Relaxed structures from a DFT study of N on O's site in amorphous InGaZnO4

They can include metastable forms and reference structures, such as a clean host or a free molecule. Learned potentials proposed many of the starting structures, and made any amorphous part.

A periodic cell (Ga24In24NO95Zn24, charge -1), relaxed in HSE06:
168
Lattice="12.9591 0 0 0 12.9591 0 0 0 12.9591" pbc="T T T"
O 7.569 0.421 0.137
O 10.427 0.614 0.243
Zn 1.172 10.198 0.217
O 3.345 5.731 0.279
In 5.373 6.139 0.384
Zn 11.288 9.807 0.54
In 10.257 2.641 0.583
Zn 8.763 8.273 0.797
In 12.034 6.923 0.958
O 0.466 0.957 1.151
O 7.682 6.757 1.195
O 2.756 9.72 1.197
Zn 11.839 12.752 1.188
O 9.611 4.478 1.253
O 12.637 10.968 1.315
O 6.664 2.57 1.495
O 10.486 8.318 1.539
In 2.559 4.279 1.577
In 4.363 11.044 1.577
O 6.058 9.559 1.663
O 8.946 11.371 1.699
O 3.518 12.926 1.678
Ga 7.074 0.827 1.882
O 4.005 2.92 2.034
O 0.813 7.049 2.235
Zn 1.686 12.712 2.186
O 5.6 5.337 2.253
Ga 7.337 10.776 2.301
O 6.176 12.23 2.347
O 0.655 3.983 2.381
O 10.993 2.536 2.592
Ga 5.627 3.512 2.723
In 2.273 8.383 2.661
Ga 3.801 1.332 2.915
O 11.499 5.981 2.923
Ga 7.636 6.289 2.992
O 8.454 0.904 3.121
In 12.942 2.095 3.057
O 4.125 7.686 3.066
O 11.681 12.558 3.172
In 10.175 4.327 3.294
Ga 0.408 5.584 3.26
Ga 12.553 10.925 3.255
Zn 9.791 12.443 3.337
O 1.396 11.245 3.381
O 1.998 1.336 3.519
O 2.813 5.232 3.542
Zn 10.625 7.846 3.627
O 8.136 4.623 3.672
Ga 4.57 5.998 3.837
O 4.219 10.723 3.816
In 5.479 9.016 3.904
O 7.355 9.968 3.918
O 11.918 9.367 3.955
N 5.32 1.378 4.105
O 6.318 6.975 4.126
O 8.797 7.332 4.117
Zn 5.125 12.371 4.428
O 5.331 4.207 4.481
O 1.937 8.885 4.669
In 7.592 1.205 4.908
Ga 2.433 10.817 4.923
O 12.923 1.742 5.12
O 0.516 5.446 5.078
O 9.606 11.754 5.157
O 10.842 4.058 5.349
Zn 7.142 4.539 5.312
Ga 1.747 1.182 5.448
O 3.031 12.621 5.401
Ga 7.471 7.671 5.544
Zn 8.114 10.624 5.506
In 2.421 4.778 5.621
O 11.282 7.207 5.6
O 3.997 6.305 5.732
In 12.876 8.941 5.787
O 6.804 12.372 5.759
In 4.834 2.552 5.91
O 2.726 2.737 5.929
Ga 11.838 5.469 5.933
O 5.973 8.793 6.03
O 0.637 10.923 5.97
Zn 11.346 2.251 6.094
O 7.022 2.758 6.131
O 9.448 1.413 6.356
In 3.03 8.098 6.36
O 8.652 8.891 6.494
O 7.094 6.059 6.573
O 3.377 10.162 6.583
Ga 9.86 12.568 6.751
Ga 10.232 7.975 6.917
O 1.144 7.916 7.153
O 1.369 0.393 7.265
O 11.388 9.341 7.287
Ga 0.096 11.951 7.332
Ga 5.338 6.024 7.364
In 3.378 12.157 7.435
O 4.77 0.99 7.453
O 4.795 4.222 7.498
Ga 6.345 12.772 7.501
O 11.487 12.869 7.526
Zn 8.176 2.353 7.665
O 2.074 5.111 7.719
O 12.181 5.474 7.725
O 4.311 7.479 8.022
In 5.355 9.426 7.999
O 8.756 11.708 7.984
O 5.302 11.46 8.138
O 12.462 2.483 8.151
O 9.642 6.831 8.206
Zn 8.106 5.666 8.397
Zn 8.588 9.786 8.354
Zn 1.379 1.775 8.631
In 0.821 6.566 8.647
O 7.159 0.956 8.656
Ga 3.35 4.227 8.666
O 8.454 3.815 8.812
Ga 12.189 4.095 8.892
O 6.283 6.065 9.137
Zn 11.848 9.567 9.139
O 0.001 11.163 9.072
Zn 11.629 1.002 9.205
O 7.04 9.08 9.194
O 2.994 2.543 9.275
O 2.686 12.275 9.366
In 4.909 1.552 9.533
Zn 8.572 12.936 9.588
O 9.884 1.418 9.797
O 12.287 7.719 9.815
O 4.136 9.459 9.821
O 9.923 9.292 9.854
O 10.83 4.404 10.118
Ga 9.408 3.159 10.221
O 0.455 4.692 10.17
O 3.863 5.199 10.202
In 10.325 7.049 10.176
In 4.009 7.438 10.152
Ga 1.086 12.058 10.247
Zn 5.904 4.661 10.41
O 1.985 7.081 10.413
Zn 7.032 7.59 10.391
O 0.356 0.838 10.452
O 5.938 2.797 10.735
O 8.492 6.442 10.843
In 3.839 11.217 10.817
O 4.989 12.946 10.789
O 8.194 11.811 11.133
Ga 9.032 10.141 11.211
Zn 0.478 7.674 11.432
Ga 12.046 4.826 11.639
In 2.195 5.121 11.558
O 1.821 11.243 11.69
O 5.434 7.579 11.774
Zn 6.378 12.413 11.914
O 8.813 3.225 11.952
O 10.798 6.197 12.2
O 7.956 9.075 12.237
In 0.651 1.948 12.284
O 6.578 4.859 12.297
O 10.294 10.899 12.313
O 11.926 3.134 12.357
Zn 6.807 2.84 12.472
O 0.382 5.88 12.525
O 5.117 10.943 12.503
O 2.086 3.319 12.595
In 8.639 5.371 12.643
Zn 6.022 9.247 12.647
O 12.825 8.707 12.846
Ga 9.137 12.296 12.955
